Relaxed structures from a DFT study of an O vacancy near the interface of amorphous Al2O3 on amorphous SiO2

They can include metastable forms and reference structures, such as a clean host or a free molecule. Learned potentials proposed many of the starting structures, and made any amorphous part.

A reaction's end (Al52HO147Si35, charge +1), relaxed in r2SCAN:
235
Lattice="11 0 0 0 11 0 0 0 24.3453" pbc="T T T"
Al 2.38 8.355 0.05
Al 5.315 1.034 0.126
Al 2.486 2.945 0.184
O 2.859 6.351 0.2
O 1.053 1.952 0.332
Si 7.127 7.473 0.269
Si 8.888 5.183 0.4
O 4.18 8.702 0.366
O 4.078 2.228 0.558
Al 5.963 4.879 0.573
O 2.337 10.268 0.607
Al 0.854 0.223 0.724
Al 10.527 2.842 0.756
O 9.446 1.56 1.057
O 7.609 4.383 1.106
O 6.053 6.596 1.185
Al 9.868 7.741 1.21
O 8.111 8.31 1.303
Al 3.807 10.03 1.574
O 5.109 0.197 1.726
O 9.548 6.022 1.665
O 1.871 7.975 1.719
O 2.58 3.739 1.825
Al 2.387 6.287 1.945
O 5.398 4.197 2.098
Al 4.13 3.026 2.227
O 10.944 3.575 2.298
Al 8.454 1.267 2.391
O 10.526 8.597 2.539
O 0.646 10.905 2.501
O 7.471 10.852 2.73
Al 1.29 9.225 2.842
Al 7.083 4.128 2.933
Al 5.458 6.791 2.934
Al 7.439 9.117 2.857
O 7.053 2.284 3.021
Al 10.355 5.132 3.031
O 1.189 5.588 3.028
O 5.855 8.463 3.048
Al 5.903 0.875 3.219
O 3.716 6.439 3.175
O 3.083 9.874 3.171
Al 1.433 3.734 3.323
O 4.391 1.994 3.629
O 8.743 4.249 3.596
O 9.562 1.405 3.807
Al 0.279 0.886 3.899
O 6.455 5.655 3.953
O 1.559 2.054 4.053
O 10.01 6.404 4.22
Al 10.199 8.109 4.232
O 8.443 8.578 4.202
O 2.834 4.075 4.431
O 0.943 8.631 4.523
Al 9.361 2.911 4.742
Al 3.873 10.291 4.676
O 5.562 10.888 4.69
Al 3.063 5.77 4.761
O 10.83 3.963 4.878
Al 3.159 2.34 5.002
Al 9.24 5.378 5.396
O 0.155 10.939 5.451
O 2.964 0.509 5.592
O 3.554 8.803 5.609
O 4.442 5.806 5.829
Al 6.279 6.001 5.776
Al 7.942 8.352 5.907
O 8.4 3.881 5.972
O 1.948 6.565 6.043
Al 1.867 8.312 5.962
O 6.169 7.808 6.148
H 9.934 8.165 6.14
Al 6.541 0.093 6.204
O 10.003 2.029 6.232
O 8.116 6.537 6.157
O 8.142 10.234 6.151
Al 9.591 0.316 6.301
Al 1.548 0.122 6.568
O 6.9 1.698 6.578
O 3.595 2.955 6.671
Al 10.815 3.675 6.786
O 10.362 5.421 6.798
Al 4.749 8.553 6.86
O 6.119 4.631 7.007
Al 7.237 3.275 7.126
Al 4.343 4.575 7.24
O 5.631 10.041 7.215
O 1.635 9.494 7.355
O 1.425 4.057 7.496
O 1.367 1.402 7.746
Al 1.653 5.798 7.691
Al 9.761 6.777 7.709
O 9.898 0.07 8.039
Al 2.551 2.814 8.233
O 3.366 5.77 8.279
O 8.774 8.241 8.348
O 0.429 6.946 8.443
O 10.123 3.127 8.452
O 4.016 8.775 8.483
Al 10.809 1.512 8.669
O 8.728 5.781 8.844
O 7.398 3.38 8.942
O 4.246 3.594 8.96
Al 2.444 9.386 9.013
Al 5.697 9.658 8.974
Al 8.924 9.912 9.008
O 7.299 10.473 9.242
Al 9.007 4.099 9.411
Al 7.802 7.17 9.447
O 6.24 7.991 9.621
O 5.045 0.132 9.724
Al 5.835 3.676 9.802
O 1.85 2.699 9.921
O 2.459 10.841 10.004
Al 3.64 5.313 10.11
O 1.686 5.409 10.187
Al 0.68 6.873 10.22
O 10.947 0.962 10.333
O 1.891 8.207 10.28
O 5.57 5.306 10.354
Al 6.676 0.673 10.509
O 9.566 9.847 10.618
Al 1.688 1.225 10.925
O 8.336 1.171 10.933
O 9.874 4.15 10.927
O 5.957 2.413 11.057
O 7.766 6.757 11.141
O 3.975 6.863 11.085
O 10.294 7.232 11.148
Al 4.063 10.799 11.145
Si 9.671 0.326 11.23
Al 5.838 6.968 11.207
Al 1.435 3.945 11.296
Si 2.91 7.971 11.614
O 3.273 4.122 11.659
O 3.682 9.3 11.902
O 5.829 10.922 11.939
O 3.147 0.983 12.097
O 7.636 3.978 12.163
Si 9.054 7.061 12.151
O 0.957 2.321 12.261
Si 9.216 4.271 12.414
Si 6.459 2.984 12.559
O 0.869 4.913 12.66
O 1.945 7.349 12.726
O 10.173 0.522 12.753
O 6.016 7.779 12.768
O 9.258 5.742 13.06
O 8.594 8.258 13.126
O 5.325 3.91 13.244
Si 3.71 4.04 13.248
Si 10.768 1.932 13.346
O 9.71 3.126 13.406
Si 6.125 0.259 13.503
O 6.869 1.718 13.48
Si 1.626 5.974 13.576
Si 3.281 1.121 13.745
Si 7.091 8.416 13.787
O 3.166 2.709 14.018
O 3.087 5.332 14.004
O 6.936 10.028 14.104
O 4.693 0.502 14.208
O 2.156 0.228 14.46
O 0.689 6.426 14.785
O 0.128 1.687 14.887
O 7.041 7.726 15.245
Si 1.081 0.611 15.621
Si 10.978 6.519 16.218
O 0.294 10.332 16.156
O 9.803 5.42 16.441
O 10.321 7.984 16.447
O 1.851 1.31 16.826
Si 6.867 7.832 16.846
O 5.395 7.28 17.232
O 1.136 6.287 17.306
Si 10.686 9.325 17.269
O 7.091 9.406 17.302
O 8.132 1.182 17.6
O 7.8 6.715 17.554
O 1.705 3.741 17.661
Si 8.84 5.504 17.756
O 3.195 8.308 17.917
O 8.186 4.003 17.957
O 9.447 9.992 18.037
Si 1.87 2.222 18.14
Si 7.957 10.582 18.075
Si 1.863 5.229 18.262
O 3.422 5.676 18.277
Si 4.216 7.101 18.287
O 0.7 8.962 18.457
Si 7.999 2.51 18.595
O 3.297 2.016 18.881
O 9.751 6.039 18.994
Si 2.201 8.992 18.985
O 0.74 1.711 19.212
O 6.518 2.277 19.25
O 2.62 10.515 19.21
O 7.285 10.756 19.555
O 1.121 5.201 19.713
O 4.719 7.258 19.84
Si 3.324 0.769 19.918
O 9.051 2.407 19.852
O 4.825 0.375 20.223
Si 6.327 0.932 20.158
Si 10.676 5.703 20.282
O 2.345 8.14 20.357
Si 0.789 1.363 20.814
O 9.73 4.672 21.085
Si 3.669 7.521 21.052
O 2.373 1.176 21.193
Si 9.576 3.102 21.232
O 10.954 0.067 21.282
O 0.009 6.802 21.386
O 0.065 2.567 21.608
O 6.603 1.306 21.681
O 3.337 6.198 21.908
O 4.337 8.596 22.059
O 9.906 8.927 22.138
O 8.556 2.796 22.448
Si 10.088 10.473 22.532
Si 0.021 7.841 22.602
O 8.651 0.176 22.723
Si 7.709 1.474 22.829
O 1.522 8.352 22.923
O 2.465 4.08 23.271
Si 3.4 5.377 23.288
Si 5.033 9.181 23.355
O 5.005 10.757 23.379
O 4.936 4.939 23.59
O 6.486 8.478 23.571
O 7.996 6.292 23.894
O 10.805 10.484 23.967
O 10.516 7.309 24.052
O 6.885 1.68 24.211
O 9.974 4.209 24.162

A reaction's end (Al52HO147Si35, charge +1), relaxed in r2SCAN:
235
Lattice="11 0 0 0 11 0 0 0 24.3453" pbc="T T T"
Al 2.347 8.423 0.031
Al 5.317 1.061 0.112
Al 2.476 2.975 0.14
O 2.853 6.381 0.202
Si 7.093 7.468 0.243
O 4.154 8.733 0.337
O 1.031 2.014 0.39
Si 8.91 5.233 0.429
O 4.041 2.219 0.527
Al 6.013 4.857 0.578
O 2.344 10.323 0.566
Al 0.854 0.264 0.73
Al 10.505 2.883 0.858
O 9.436 1.603 1.179
O 7.668 4.412 1.162
O 6.045 6.586 1.178
Al 9.816 7.847 1.224
O 8.042 8.362 1.26
Al 3.803 10.059 1.56
O 5.111 0.234 1.717
O 9.542 6.122 1.676
O 1.77 8.008 1.673
O 2.626 3.825 1.758
Al 2.352 6.34 1.934
O 5.448 4.159 2.08
Al 4.153 3.033 2.176
O 10.903 3.637 2.418
O 0.607 10.909 2.479
Al 8.508 1.298 2.559
O 10.415 8.643 2.615
Al 7.328 9.144 2.813
Al 1.208 9.227 2.847
O 7.469 10.883 2.769
Al 5.4 6.808 2.901
O 5.721 8.509 2.944
Al 7.142 4.154 2.993
Al 10.315 5.259 3.036
O 7.101 2.318 3.109
O 1.183 5.608 3.053
O 3.025 9.886 3.126
Al 5.912 0.924 3.21
Al 1.51 3.735 3.193
O 3.662 6.466 3.179
O 4.437 2.056 3.615
O 8.762 4.455 3.718
O 1.704 2.031 3.823
Al 0.355 0.932 3.89
O 6.353 5.663 3.941
O 9.607 1.345 3.96
O 8.227 8.466 4.157
Al 10.106 8.162 4.346
O 2.76 4.093 4.44
O 10.088 6.4 4.387
O 0.953 8.559 4.482
Al 3.835 10.255 4.613
O 5.521 10.833 4.606
Al 2.981 5.786 4.762
Al 3.17 2.365 4.961
Al 9.415 2.328 5.42
O 10.916 3.208 5.446
Al 9.092 5.223 5.36
O 0.386 10.984 5.423
O 3.077 0.549 5.576
O 3.509 8.78 5.558
O 4.358 5.722 5.83
Al 6.162 5.934 5.757
Al 7.781 8.169 5.834
Al 1.817 8.328 5.943
O 8.383 3.619 6.061
O 7.969 6.388 6.088
Al 6.252 0.108 6.188
O 1.95 6.593 6.154
O 6.044 7.722 6.197
Al 9.831 10.362 6.319
O 7.806 10.021 6.42
Al 1.695 0.165 6.577
O 6.481 1.704 6.589
O 9.48 1.128 6.706
O 3.511 2.959 6.681
O 10.272 5.39 6.75
Al 4.625 8.489 6.865
Al 10.986 3.829 7.046
O 6.082 4.601 7.022
Al 7.098 3.178 7.145
O 5.424 10.019 7.223
Al 4.315 4.536 7.263
O 1.712 9.509 7.342
H 7.672 10.13 7.414
O 1.295 1.419 7.72
O 1.529 4.2 7.722
Al 1.837 5.912 7.853
Al 9.783 6.575 7.9
O 10.147 10.36 8.127
Al 10.527 1.201 8.311
Al 2.526 2.782 8.27
O 10.109 2.991 8.376
O 3.534 5.842 8.351
O 0.435 6.85 8.544
O 8.76 7.955 8.483
O 3.976 8.662 8.53
O 7.33 3.208 8.947
O 8.669 5.528 8.874
O 4.242 3.577 8.973
Al 2.423 9.345 9.018
Al 5.667 9.524 8.962
O 7.361 10.285 9.096
Al 8.995 9.568 9.192
Al 8.969 3.846 9.425
Al 7.667 6.885 9.436
O 6.209 7.884 9.639
O 5.096 0.038 9.701
Al 5.813 3.602 9.831
O 1.934 2.674 9.957
O 2.475 10.814 9.968
Al 3.714 5.292 10.148
O 10.873 0.91 10.15
O 1.785 5.394 10.219
Al 0.722 6.809 10.33
O 1.904 8.17 10.311
Al 6.685 0.596 10.446
O 5.637 5.261 10.372
Al 1.61 1.177 10.824
O 8.326 1.165 10.753
O 9.475 9.786 10.818
O 9.872 4.044 10.908
O 5.915 2.344 11.085
O 4.014 6.821 11.148
Al 4.065 10.779 11.121
Si 9.656 0.34 11.154
O 7.761 6.706 11.167
O 10.3 7.188 11.172
Al 1.526 3.885 11.303
Al 5.853 6.937 11.274
Si 2.941 7.941 11.634
O 3.351 4.094 11.684
O 3.709 9.277 11.89
O 5.885 10.854 11.904
O 3.121 0.939 12.065
O 7.639 3.905 12.123
O 0.94 2.273 12.202
Si 9.052 7.016 12.164
Si 9.215 4.216 12.388
Si 6.466 2.923 12.564
O 0.915 4.873 12.638
O 10.121 0.566 12.679
O 1.962 7.308 12.732
O 6.026 7.747 12.82
O 9.265 5.679 13.042
O 8.607 8.191 13.165
Si 10.768 1.922 13.312
O 5.364 3.852 13.301
Si 3.75 3.998 13.279
O 9.723 3.121 13.424
Si 6.155 0.207 13.471
O 6.918 1.654 13.459
Si 1.65 5.926 13.586
Si 3.283 1.073 13.704
Si 7.114 8.382 13.825
O 3.167 2.66 14.003
O 3.108 5.288 14.029
O 4.712 0.467 14.142
O 6.959 9.995 14.113
O 2.185 0.183 14.463
O 0.151 1.647 14.839
O 0.696 6.375 14.781
O 7.061 7.709 15.284
Si 1.102 0.596 15.605
Si 10.983 6.511 16.215
O 0.302 10.334 16.158
O 9.792 5.433 16.441
O 10.341 7.985 16.424
O 1.855 1.331 16.8
Si 6.863 7.837 16.88
O 5.39 7.276 17.239
O 1.137 6.283 17.308
Si 10.685 9.324 17.26
O 7.071 9.417 17.325
O 8.15 1.189 17.608
O 7.798 6.729 17.595
O 1.696 3.748 17.685
Si 8.842 5.517 17.766
O 3.182 8.302 17.902
O 8.193 4.015 17.96
O 9.436 9.98 18.02
Si 1.867 2.22 18.13
Si 7.955 10.592 18.084
Si 1.858 5.237 18.283
O 3.418 5.678 18.298
Si 4.209 7.106 18.293
O 0.692 8.971 18.457
Si 8.003 2.522 18.595
O 3.291 2.006 18.873
O 9.765 6.056 18.991
Si 2.195 8.985 18.977
O 0.733 1.692 19.187
O 6.509 2.291 19.219
O 2.639 10.499 19.213
O 7.287 10.779 19.565
O 1.119 5.23 19.736
O 4.718 7.289 19.84
Si 3.322 0.766 19.919
O 9.039 2.43 19.866
O 4.827 0.401 20.242
Si 6.326 0.964 20.154
Si 10.669 5.733 20.294
O 2.323 8.117 20.34
Si 0.777 1.385 20.797
Si 3.663 7.55 21.048
O 9.712 4.707 21.09
O 2.355 1.169 21.184
Si 9.589 3.133 21.234
O 10.893 0.133 21.283
O 10.97 6.841 21.398
O 0.099 2.631 21.566
O 6.621 1.389 21.658
O 3.381 6.237 21.93
O 4.284 8.681 22.023
O 9.876 8.985 22.129
O 8.609 2.819 22.479
Si 10.05 10.525 22.542
Si 10.979 7.893 22.604
O 8.604 0.205 22.77
Si 7.698 1.532 22.836
O 1.486 8.388 22.909
O 2.471 4.117 23.237
Si 3.419 5.405 23.305
Si 5.018 9.197 23.328
O 5.076 10.77 23.369
O 6.436 8.419 23.505
O 4.944 4.938 23.62
O 7.982 6.283 23.893
O 10.795 10.55 23.962
O 10.455 7.399 24.061
O 6.849 1.789 24.191
O 10.02 4.258 24.235

A reaction's end (Al52HO147Si35, charge +1), relaxed in HSE06:
235
Lattice="11 0 0 0 11 0 0 0 24.3453" pbc="T T T"
Al 5.337 1.008 0.13
Al 2.373 8.332 0.068
Al 2.492 2.915 0.179
O 2.865 6.321 0.23
Si 7.101 7.402 0.267
O 1.052 1.94 0.389
Si 8.885 5.135 0.438
O 4.168 8.689 0.369
O 4.068 2.174 0.556
Al 5.991 4.813 0.611
O 2.328 10.242 0.623
Al 0.849 0.2 0.746
Al 10.521 2.798 0.84
O 9.455 1.521 1.176
O 7.639 4.341 1.192
O 6.046 6.537 1.205
Al 9.839 7.717 1.206
O 8.085 8.276 1.267
Al 3.803 10.014 1.588
O 5.117 0.18 1.738
O 9.54 5.999 1.685
O 1.864 7.946 1.734
O 2.613 3.724 1.811
Al 2.385 6.264 1.972
O 5.426 4.118 2.118
Al 4.148 2.97 2.218
O 10.93 3.539 2.392
Al 8.485 1.253 2.53
O 10.515 8.538 2.543
O 0.611 10.864 2.51
Al 7.404 9.093 2.812
O 7.476 10.832 2.766
Al 5.437 6.752 2.942
Al 1.267 9.192 2.855
Al 7.116 4.092 3.014
Al 10.33 5.108 3.038
O 1.183 5.536 3.043
O 5.827 8.43 3.006
O 7.073 2.256 3.104
Al 5.904 0.855 3.245
O 3.694 6.41 3.213
O 3.059 9.867 3.176
Al 1.493 3.689 3.272
O 4.397 1.977 3.644
O 8.778 4.235 3.77
Al 0.302 0.886 3.894
O 9.586 1.388 3.938
O 1.622 2.01 3.969
O 6.417 5.606 3.953
O 8.405 8.481 4.116
Al 10.173 8.037 4.236
O 10.057 6.321 4.278
O 2.795 4.057 4.46
O 0.919 8.583 4.526
Al 3.844 10.298 4.678
O 5.535 10.844 4.683
Al 3.024 5.749 4.808
Al 3.163 2.335 5.018
Al 9.363 2.717 5.114
O 10.864 3.642 5.227
Al 9.132 5.318 5.401
O 0.198 10.938 5.44
O 2.971 0.526 5.612
O 3.526 8.826 5.619
O 4.413 5.722 5.834
Al 6.219 5.96 5.776
Al 7.816 8.275 5.787
Al 1.849 8.337 5.971
O 8.393 3.825 6.123
O 7.994 6.496 6.054
O 6.068 7.773 6.115
H 9.847 8.286 6.063
O 8.021 10.108 6.096
Al 6.484 0.073 6.212
O 1.992 6.607 6.157
Al 9.589 10.919 6.3
Al 1.555 0.155 6.584
O 9.575 1.627 6.572
O 6.641 1.705 6.58
O 3.562 2.959 6.704
O 10.316 5.58 6.752
Al 10.977 3.984 6.945
Al 4.704 8.554 6.88
O 6.112 4.623 7.037
Al 7.154 3.212 7.163
O 5.614 10.01 7.24
Al 4.355 4.566 7.285
O 1.637 9.522 7.359
O 1.555 4.252 7.624
O 1.266 1.51 7.652
Al 1.854 5.952 7.904
Al 9.816 6.78 7.863
O 9.991 10.716 8.018
Al 2.526 2.837 8.233
Al 10.54 1.471 8.308
O 3.567 5.895 8.341
O 10.171 3.239 8.38
O 8.78 8.159 8.427
O 0.467 6.968 8.541
O 3.986 8.791 8.504
O 8.697 5.738 8.841
O 7.382 3.328 8.963
O 4.275 3.648 8.984
Al 2.421 9.406 9.019
Al 5.687 9.642 8.991
Al 8.924 9.804 9.086
O 7.303 10.415 9.278
Al 8.983 4.066 9.387
Al 7.735 7.097 9.435
O 6.209 7.963 9.62
O 5.05 0.144 9.712
Al 5.85 3.679 9.845
O 1.946 2.746 9.917
O 2.425 10.88 9.959
O 10.855 1.09 10.109
Al 3.746 5.347 10.134
O 1.786 5.458 10.136
Al 0.724 6.887 10.33
O 1.92 8.23 10.314
O 5.639 5.319 10.401
Al 6.669 0.666 10.504
O 9.586 9.901 10.668
O 8.31 1.231 10.847
Al 1.595 1.263 10.804
O 9.791 4.176 10.911
Si 9.676 0.433 11.112
O 5.937 2.426 11.101
O 7.781 6.807 11.148
O 4.018 6.885 11.126
Al 4.036 10.854 11.117
Al 5.865 6.992 11.243
O 10.315 7.275 11.191
Al 1.539 3.966 11.264
Si 2.957 8.004 11.628
O 3.336 4.167 11.676
O 3.71 9.344 11.874
O 5.825 10.938 11.931
O 3.083 0.997 12.062
O 0.944 2.382 12.168
O 7.602 3.996 12.233
Si 9.058 7.1 12.168
Si 9.182 4.302 12.406
O 10.2 0.618 12.626
Si 6.446 2.978 12.604
O 0.912 4.996 12.555
O 1.993 7.388 12.745
O 6.02 7.787 12.797
O 9.254 5.768 13.054
O 8.588 8.278 13.156
Si 10.782 1.99 13.278
O 5.316 3.877 13.327
Si 3.713 4.04 13.276
O 9.743 3.191 13.398
Si 6.106 0.263 13.496
O 6.878 1.703 13.497
Si 1.644 5.997 13.556
Si 3.245 1.121 13.7
Si 7.087 8.43 13.812
O 3.112 2.707 13.99
O 3.072 5.325 14.025
O 6.898 10.034 14.12
O 4.667 0.531 14.168
O 2.151 0.212 14.441
O 0.137 1.686 14.808
O 0.677 6.411 14.752
O 7.03 7.732 15.261
Si 1.062 0.614 15.576
O 0.269 10.346 16.127
Si 10.984 6.515 16.194
O 9.803 5.428 16.422
O 10.347 7.984 16.425
O 1.81 1.326 16.786
Si 6.863 7.829 16.859
Si 10.694 9.33 17.244
O 1.147 6.268 17.27
O 5.4 7.271 17.258
O 7.089 9.401 17.309
O 7.802 6.711 17.549
O 8.139 1.176 17.583
O 1.688 3.735 17.675
Si 8.838 5.498 17.733
O 8.184 3.997 17.917
O 3.201 8.289 17.931
O 9.449 9.982 18.015
Si 1.854 2.207 18.114
Si 7.963 10.58 18.061
Si 1.86 5.226 18.251
O 3.42 5.66 18.272
Si 4.216 7.081 18.303
O 0.714 8.972 18.429
Si 8 2.51 18.563
O 3.286 1.99 18.835
O 9.743 6.02 18.978
Si 2.203 8.974 18.988
O 0.737 1.681 19.188
O 6.521 2.279 19.217
O 2.628 10.491 19.222
O 7.289 10.763 19.537
O 1.118 5.235 19.7
O 9.049 2.427 19.821
Si 3.322 0.765 19.894
O 4.707 7.227 19.859
Si 6.328 0.939 20.127
O 4.827 0.391 20.197
Si 10.668 5.714 20.267
O 2.337 8.116 20.36
Si 0.788 1.353 20.79
O 9.745 4.675 21.08
Si 3.659 7.504 21.066
O 2.373 1.185 21.165
Si 9.577 3.106 21.204
O 10.959 0.064 21.28
O 10.973 6.825 21.366
O 6.608 1.31 21.648
O 0.063 2.562 21.57
O 3.364 6.191 21.951
O 4.303 8.606 22.059
O 9.894 8.941 22.155
O 8.556 2.807 22.418
Si 10.088 10.487 22.531
Si 10.985 7.83 22.609
O 8.658 0.203 22.722
Si 7.701 1.491 22.8
O 1.486 8.31 22.962
O 2.481 4.061 23.28
Si 3.42 5.353 23.322
Si 5.029 9.143 23.358
O 5.067 10.715 23.398
O 6.45 8.375 23.548
O 4.946 4.897 23.638
O 7.962 6.198 23.917
O 10.447 7.275 24.038
O 10.809 10.508 23.959
O 6.871 1.712 24.172
O 9.975 4.152 24.231

A reaction's end (Al52HO147Si35, charge +1), relaxed in HSE06:
235
Lattice="11 0 0 0 11 0 0 0 24.3453" pbc="T T T"
Al 2.401 8.394 0.041
Al 5.353 1.056 0.145
Al 2.535 3.001 0.143
O 2.9 6.383 0.196
Si 7.134 7.466 0.241
O 4.201 8.72 0.344
O 1.096 2.04 0.415
Si 8.946 5.231 0.439
O 4.076 2.22 0.553
Al 6.058 4.863 0.577
O 2.39 10.287 0.608
Al 0.93 0.278 0.7
Al 10.55 2.889 0.861
O 9.482 1.615 1.184
O 7.706 4.412 1.168
O 6.094 6.586 1.184
Al 9.844 7.839 1.237
O 8.081 8.37 1.246
Al 3.871 10.026 1.594
O 2.691 3.885 1.746
O 9.585 6.117 1.683
O 1.836 7.984 1.691
O 5.145 0.239 1.751
Al 2.41 6.309 1.93
O 5.49 4.157 2.07
Al 4.194 3.04 2.193
O 10.949 3.644 2.426
O 0.637 10.927 2.447
Al 8.519 1.302 2.536
O 10.487 8.627 2.619
Al 7.343 9.146 2.791
Al 1.27 9.248 2.798
O 7.502 10.88 2.776
Al 5.435 6.81 2.902
O 5.729 8.521 2.902
Al 7.168 4.155 2.993
O 7.128 2.319 3.107
Al 10.348 5.263 3.057
O 1.223 5.62 3.06
Al 1.566 3.77 3.172
O 3.7 6.463 3.189
O 3.065 9.894 3.153
Al 5.944 0.919 3.263
O 4.478 2.074 3.637
O 8.786 4.48 3.72
Al 0.371 1.057 3.768
O 1.768 2.065 3.764
O 9.634 1.382 3.917
O 6.359 5.647 3.939
O 8.23 8.343 4.064
Al 10.076 8.168 4.339
O 2.792 4.098 4.434
O 10.141 6.405 4.41
O 0.972 8.72 4.524
Al 3.878 10.278 4.648
O 5.558 10.832 4.652
Al 3.002 5.785 4.764
Al 3.202 2.378 4.965
H 0.629 10.063 4.955
O 0.523 0.017 5.286
Al 9.417 2.315 5.402
Al 9.084 5.243 5.366
O 10.934 3.169 5.451
O 3.105 0.579 5.59
O 3.509 8.807 5.588
Al 7.667 8.175 5.737
O 4.349 5.689 5.846
Al 6.145 5.899 5.752
Al 1.845 8.325 5.98
O 8.392 3.607 6.051
O 7.948 6.41 6.071
O 1.945 6.596 6.139
O 5.972 7.685 6.117
O 7.817 9.903 6.221
Al 6.412 10.996 6.248
Al 9.554 10.267 6.408
Al 1.743 0.198 6.604
O 9.547 1.07 6.629
O 6.583 1.628 6.585
O 3.485 2.963 6.693
O 10.246 5.38 6.763
Al 4.633 8.491 6.888
Al 10.946 3.806 7.049
O 6.073 4.55 6.992
Al 7.101 3.136 7.136
Al 4.308 4.518 7.276
O 1.681 9.541 7.336
O 5.463 9.979 7.26
O 1.262 1.422 7.716
O 1.485 4.19 7.727
Al 1.812 5.894 7.853
Al 9.758 6.561 7.928
O 10.031 10.36 8.157
Al 10.49 1.164 8.299
Al 2.501 2.795 8.284
O 3.505 5.818 8.347
O 10.047 2.952 8.353
O 0.421 6.837 8.541
O 8.743 7.939 8.504
O 3.928 8.663 8.521
O 7.293 3.198 8.944
O 8.634 5.509 8.868
O 4.218 3.567 8.977
Al 2.392 9.346 9.033
Al 5.646 9.53 8.997
Al 8.876 9.569 9.213
O 7.27 10.264 9.303
Al 8.927 3.824 9.419
Al 7.637 6.873 9.426
O 6.159 7.837 9.607
O 5.023 0.041 9.722
Al 5.786 3.581 9.845
O 1.91 2.667 9.962
O 2.413 10.808 9.98
O 10.832 0.915 10.139
Al 3.689 5.279 10.15
O 1.762 5.382 10.219
Al 0.699 6.797 10.333
O 1.876 8.157 10.307
O 5.6 5.24 10.376
Al 6.644 0.558 10.493
Al 1.558 1.173 10.827
O 8.285 1.158 10.805
O 9.47 9.778 10.81
O 9.809 4.031 10.903
O 5.882 2.337 11.105
O 3.986 6.81 11.141
Al 4.013 10.776 11.136
Si 9.624 0.329 11.151
O 7.73 6.701 11.154
O 10.272 7.165 11.166
Al 1.512 3.878 11.313
Al 5.824 6.92 11.259
Si 2.912 7.926 11.627
O 3.324 4.089 11.694
O 3.668 9.263 11.884
O 5.802 10.859 11.938
O 3.065 0.922 12.084
O 0.905 2.279 12.195
O 7.591 3.897 12.153
Si 9.02 7.004 12.152
Si 9.167 4.204 12.385
Si 6.424 2.908 12.585
O 0.889 4.87 12.636
O 10.12 0.553 12.669
O 1.935 7.293 12.723
O 5.998 7.728 12.806
O 9.229 5.669 13.029
O 8.571 8.179 13.151
Si 10.735 1.916 13.303
O 5.324 3.838 13.321
Si 3.715 3.988 13.29
O 9.688 3.111 13.415
Si 6.096 0.199 13.497
O 6.861 1.642 13.487
Si 1.623 5.92 13.583
Si 3.24 1.064 13.717
Si 7.08 8.37 13.809
O 3.128 2.651 14.005
O 3.073 5.277 14.035
O 6.91 9.978 14.106
O 4.66 0.46 14.179
O 2.142 0.177 14.475
O 0.111 1.647 14.832
O 0.675 6.382 14.777
O 7.039 7.704 15.271
Si 1.067 0.614 15.608
Si 10.982 6.529 16.215
O 0.283 10.361 16.195
O 10.348 8.002 16.434
O 9.797 5.45 16.455
O 1.831 1.376 16.778
Si 6.86 7.846 16.864
O 5.386 7.301 17.235
O 1.145 6.31 17.296
Si 10.684 9.334 17.283
O 7.084 9.423 17.302
O 8.151 1.194 17.608
O 7.787 6.735 17.582
O 1.717 3.788 17.677
Si 8.834 5.529 17.765
O 8.189 4.025 17.949
O 3.193 8.336 17.917
O 9.432 9.98 18.046
Si 1.873 2.258 18.106
Si 7.953 10.596 18.075
Si 1.862 5.272 18.278
O 3.419 5.716 18.311
Si 4.215 7.136 18.296
O 0.698 8.977 18.472
Si 8.003 2.533 18.585
O 3.297 2.025 18.838
O 9.741 6.071 19.001
Si 2.202 9.012 18.988
O 0.74 1.749 19.168
O 6.516 2.302 19.22
O 2.625 10.532 19.211
O 7.263 10.78 19.543
O 1.109 5.268 19.722
O 4.741 7.315 19.837
Si 3.318 0.801 19.897
O 9.041 2.456 19.852
Si 6.324 0.97 20.142
O 4.818 0.434 20.234
Si 10.664 5.76 20.292
O 2.356 8.154 20.355
Si 0.779 1.417 20.766
Si 3.696 7.574 21.049
O 9.727 4.723 21.093
O 10.911 0.143 21.215
O 2.356 1.219 21.158
Si 9.582 3.152 21.222
O 10.971 6.86 21.403
O 0.081 2.63 21.565
O 6.633 1.363 21.652
O 3.428 6.256 21.928
O 4.32 8.693 22.033
O 9.922 9.013 22.137
O 8.587 2.848 22.456
Si 10.101 10.562 22.502
Si 0.005 7.907 22.614
O 8.659 0.239 22.75
Si 7.714 1.537 22.817
O 1.516 8.372 22.935
O 2.535 4.123 23.227
Si 3.473 5.417 23.294
Si 5.057 9.194 23.339
O 5.107 10.764 23.409
O 6.472 8.412 23.504
O 4.995 4.955 23.617
O 8.02 6.276 23.902
O 10.888 10.632 23.891
O 10.471 7.421 24.068
O 6.88 1.774 24.183
O 10.054 4.257 24.244
